Relaxed structures: La3Hf on amorphous HfSiO4

The learned potential PET-MAD made the oxide and the electrode by melting and quenching. DFT then relaxed the atoms toward forces of 0.1 eV/Å.

A periodic stack of oxide and electrode (Hf28La27O76Si19), relaxed in r2SCAN:
150
Lattice="10.5 0 0 0 10.5 0 0 0 25.4509" pbc="T T T"
Si 9.468 6.799 0.058
O 6.303 1.243 0.232
Hf 5.865 3.309 0.266
Si 1.933 7.142 0.323
O 9.089 8.38 0.432
O 4.067 10.483 0.379
O 5.656 6.739 0.504
O 9.359 0.817 0.689
O 6.322 9.217 0.782
O 1.983 8.608 1.031
Si 5.519 0.098 1.096
O 4.299 4.581 1.124
Hf 2.349 0.336 1.37
O 9.21 6.147 1.559
Si 5.873 7.872 1.618
O 2.147 6.219 1.724
O 0.417 3.863 1.846
Hf 2.357 3.984 1.913
O 2.932 2.068 2.001
O 6.801 3.979 2.084
Si 9.519 0.89 2.299
O 4.534 8.188 2.485
O 7.064 7.563 2.635
O 5.415 0.346 2.662
O 0.625 0.612 2.712
Hf 9.199 4.26 2.74
Hf 8.908 8.114 2.665
O 8.767 10.047 2.827
O 9.007 2.274 2.933
Hf 2.5 7.735 2.996
O 2.76 9.803 3.281
O 0.508 7.96 3.507
Si 6.247 4.296 3.598
O 5.313 5.653 3.666
O 2.534 4.223 3.878
O 10.19 5.157 4.219
Hf 4.795 9.765 4.204
O 5.508 3.041 4.277
O 7.611 4.633 4.444
Hf 1.607 0.454 4.615
O 3.309 7.059 4.655
O 8.875 8.136 4.791
Si 4.87 6.613 4.905
O 1.159 2.275 5.101
O 5.604 8.085 5.103
Si 10.467 8.196 5.064
O 6.12 0.281 5.269
O 3.531 0.49 5.345
Si 2.145 3.562 5.281
O 0.519 9.624 5.56
Si 10.493 5.442 5.769
Hf 5.086 1.958 5.895
O 0.434 6.996 6.028
O 3.399 3.124 6.194
O 1.279 4.555 6.27
O 5.211 5.793 6.276
Hf 7.24 4.749 6.642
La 7.511 9.442 6.592
O 9.294 5 6.753
O 5.953 3.281 7.143
Hf 5.519 7.21 7.912
La 10.18 3.04 8.12
La 3.875 4.145 8.405
La 3.811 10.35 8.623
La 6.889 2.062 9.142
La 2.062 7.644 9.363
La 8.252 6.095 9.472
La 9.811 9.761 9.897
Hf 6.553 8.922 10.197
Hf 1.525 1.13 10.446
Hf 4.976 6.514 10.599
La 1.539 4.533 11.107
Hf 4.071 2.051 11.202
La 3.142 9.126 12.442
La 9.784 2.639 12.497
La 6.577 4.024 12.493
La 9.872 6.554 12.597
La 6.134 0.442 12.896
Hf 6.493 7.428 12.879
La 9.617 9.92 13.009
La 3.678 5.435 13.304
La 2.749 1.782 14.226
La 7.957 5.466 15.344
La 0.779 4.5 15.38
La 7.898 1.581 15.542
La 7.724 8.736 15.6
La 4.456 7.796 15.701
Si 5.057 0.346 16.041
La 0.395 8.057 16.016
Hf 0.2 1.172 16.077
La 5.372 3.471 16.505
Hf 2.612 9.986 16.92
Hf 2.401 2.246 17.883
O 4.317 3.187 18.513
La 9.522 3.639 18.539
O 3.696 8.66 18.642
La 6.219 9.467 18.744
La 10.215 10.433 19.009
O 1.323 3.576 19.097
O 2.064 6.462 19.744
Si 3.34 7.486 19.717
O 4.981 0.679 19.789
Hf 3.085 0.025 19.922
O 7.228 2.946 19.936
O 4.698 6.618 19.966
Hf 5.183 2.636 20.219
O 9.958 2.16 20.478
Hf 1.481 2.497 20.786
O 10.176 5.648 20.914
O 3.076 8.488 21.035
O 6.329 8.791 20.954
O 8.315 10.489 21.008
Si 1.285 5.794 21.054
O 1.474 0.331 21.245
Hf 8.167 2.007 21.413
Si 5.232 6.051 21.412
O 3.553 2.36 21.481
O 4.832 4.463 21.51
O 1.969 4.433 21.639
O 6.818 6.062 21.597
Si 7.59 9.231 21.813
O 6.2 1.739 22.03
O 8.678 8.057 22.086
Hf 8.654 6.08 22.238
O 1.581 6.804 22.292
O 4.279 6.816 22.533
Si 2.899 7.713 22.515
O 8.61 3.847 22.552
O 3.845 0.075 22.798
O 1.626 2.282 23.044
Hf 3.556 3.691 22.987
Hf 1.812 0.066 23.196
O 7.152 9.807 23.35
Hf 5.459 0.711 23.503
O 8.551 1.553 23.559
O 2.446 8.695 23.678
O 10.441 9.956 23.669
Si 8.756 3.114 24.005
O 4.617 2.414 24.213
O 8.72 6.189 24.235
O 5.084 4.808 24.253
Si 1.204 2.687 24.573
Hf 8.851 10.17 24.633
O 10.221 3.283 24.651
O 3.209 6.58 24.949
O 7.626 3.618 25.013
O 2.291 3.786 24.998
O 0.546 6.743 25.116
O 1.481 1.16 25.177
Si 4.507 5.749 25.425

A periodic stack of oxide and electrode (Hf28La27O76Si19), relaxed in r2SCAN:
150
Lattice="10.5 0 0 0 10.5 0 0 0 26.0359" pbc="T T T"
O 4.302 9.799 0.037
O 2.174 3.156 0.181
Si 9.258 8.986 0.278
O 8.926 0.078 0.551
O 1.88 0.315 0.645
Hf 7.875 4.15 0.617
O 4.647 1.692 1.026
Hf 0.448 4.41 1.016
O 3.108 7.739 1.11
O 6.228 7.368 1.27
O 7.452 2.17 1.626
Si 7.98 0.604 1.746
Hf 2.454 1.846 1.665
O 9.154 8.17 1.661
O 6.083 4.552 1.774
Hf 5.079 9.002 1.833
O 9.12 5.143 1.916
O 6.633 10.229 1.965
O 0.954 6.237 2.079
O 0.766 2.858 2.412
Si 2.216 7.22 2.379
Hf 5.588 2.736 2.614
O 1.469 8.647 2.818
O 3.687 10.103 2.832
O 3.592 2.989 3.033
O 8.957 0.474 3.098
Hf 9.619 6.868 3.06
Hf 6.089 6.066 3.274
O 5.156 7.912 3.493
O 3.03 6.588 3.616
Si 2.335 9.768 3.647
O 1.747 0.806 3.709
O 7.753 6.77 3.884
O 5.342 1.561 4.2
Hf 0.084 2.094 4.244
O 6.458 4.013 4.166
O 8.887 3.006 4.397
O 9.768 8.585 4.375
Si 9.022 10.005 4.447
O 10.192 5.864 4.779
O 7.495 9.7 4.938
Hf 3.389 2.269 5.004
O 2.546 9.1 5.106
Si 7.565 3.43 5.227
O 5.596 6.338 5.331
Hf 3.911 7.474 5.263
O 9.896 0.481 5.427
O 1.409 2.933 5.467
Hf 5.899 0.379 5.793
Hf 6.983 7.814 5.902
O 3.819 3.781 6.111
Si 9.382 5.611 6.149
O 5.217 8.931 6.07
O 7.031 2.203 6.158
O 8.098 4.634 6.188
O 4.084 1.048 6.41
O 2.624 6.537 6.527
La 0.617 8.188 6.592
O 8.784 7.064 6.653
Hf 2.063 4.624 6.834
O 0.065 5.256 7.204
La 8.582 0.589 8.114
La 5.121 2.714 8.053
La 5.23 9.389 8.668
Hf 8.262 7.851 8.777
La 3.213 6.717 9.286
Hf 0.203 5.791 9.37
La 6.286 5.593 9.966
Hf 0.225 8.565 10.06
La 2.158 3.509 10.482
La 8.95 3.37 10.559
La 7.962 9.907 11.361
Hf 8.907 6.707 11.629
La 2.413 10.37 11.626
La 5.46 1.794 11.801
Hf 1.61 6.662 12.042
La 5.013 7.983 12.355
Hf 10.165 1.359 12.705
Hf 3.887 4.962 13.035
La 7.24 4.031 13.355
Hf 2.442 2.375 13.513
La 0.035 4.55 13.785
La 0.039 8.381 14.229
La 7.781 0.497 14.906
Hf 3.343 7.313 14.959
La 4.094 10.423 15.019
La 6.713 7.098 15.079
La 4.831 3.433 15.619
La 0.551 1.017 15.685
La 1.728 5.072 16.45
La 8.23 4.068 16.922
La 8.83 8.371 17.621
La 5.604 9.785 17.888
La 2.426 8.723 18.029
La 5.107 6.093 18.163
La 2.739 1.766 18.359
O 3.054 4.375 18.546
O 0.717 5.257 19.074
O 8.714 4.384 19.559
O 9.24 7 19.745
Si 2.114 4.728 19.801
O 8.918 9.682 19.785
Si 9.843 5.532 19.923
O 6.61 0.392 19.981
O 6.376 3.244 20.174
O 8.729 1.938 20.424
Si 8.157 0.441 20.474
Si 7.914 3.357 20.603
Hf 5.164 1.634 20.682
O 1.789 3.396 20.69
O 2.802 5.814 20.776
Hf 8.192 8.233 21.091
O 2.33 8.333 21.21
O 10.347 5.294 21.424
Si 2.653 6.936 21.956
O 8.119 10.276 22.002
Si 2.302 2.79 22.131
O 3.974 2.945 22.066
O 8.113 3.882 22.104
Hf 2.8 10.102 22.052
O 4.741 10.424 22.124
O 1.779 1.28 22.22
O 9.489 7.584 22.407
O 6.524 8.297 22.468
O 6.329 1.808 22.574
Si 10.314 6.242 22.746
O 4.141 6.952 22.662
O 6.566 5.705 22.958
O 1.418 6.552 22.982
Si 5.676 7.072 23.169
Hf 6.448 10.42 23.171
Si 7.853 4.75 23.447
O 1.81 3.593 23.459
Hf 5.197 3.137 23.725
O 9.314 5.417 23.763
O 2.598 9.394 23.887
O 4.219 1.651 24.546
O 7.099 3.725 24.522
O 3.958 4.429 24.631
O 5.681 7.425 24.751
Si 2.375 4.176 24.893
O 6.377 0.463 25.101
O 7.97 8.461 25.418
O 1.411 5.319 25.496
O 0.206 8.766 25.649
Si 4.904 0.766 25.721
O 7.637 5.873 25.703
Si 6.912 7.277 25.824
Hf 2.167 9.13 25.762
O 9.596 3.489 26.028
